Relaxed structures from a DFT study of a free-standing (010) film of 2 cation layers cut from polar orthorhombic (Pca21) HfO2; polar axis c, with 2 × (O replaced by 2 F) on each face per 26 Å² cell

They can include metastable forms, forms that only their symmetry keeps from distorting, and reference structures, such as a clean host or a free molecule. Many lattices were held, and may come from another functional. Learned potentials proposed many of the starting structures, and made any amorphous part.

A film (8 F, 4 Hf and 4 O atoms), relaxed in r2SCAN+rVV10:
16
Lattice="5.0381 0 0 0 5.2247 0 0 0 19.1" pbc="T T F"
F 2.431 3.648 7.023
F 4.95 4.195 7.023
F 2.73 1.177 7.398
F 0.211 1.441 7.398
Hf 3.884 2.78 8.211
Hf 1.365 5.063 8.211
O 0.632 3.336 9.22
O 3.151 4.507 9.221
O 0.632 0.724 9.88
O 3.151 1.894 9.879
Hf 3.884 0.168 10.889
Hf 1.365 2.451 10.889
F 2.73 3.79 11.702
F 0.211 4.053 11.701
F 2.431 1.036 12.077
F 4.95 1.583 12.077

A film (8 F, 4 Hf and 4 O atoms), relaxed in r2SCAN+rVV10:
16
Lattice="5.0381 0 0 0 5.2247 0 0 0 19.3" pbc="T T F"
F 0.307 1.164 7.023
F 4.875 3.777 7.023
F 2.754 0.718 7.541
F 2.427 3.329 7.541
Hf 4.051 2.238 8.249
Hf 1.132 4.85 8.249
O 4.83 0.642 9.368
O 0.353 3.254 9.369
O 2.872 2.124 9.932
O 2.311 4.736 9.931
Hf 3.651 0.527 11.051
Hf 1.532 3.14 11.051
F 4.948 2.047 11.76
F 0.236 4.66 11.76
F 2.357 1.601 12.277
F 2.827 4.213 12.277
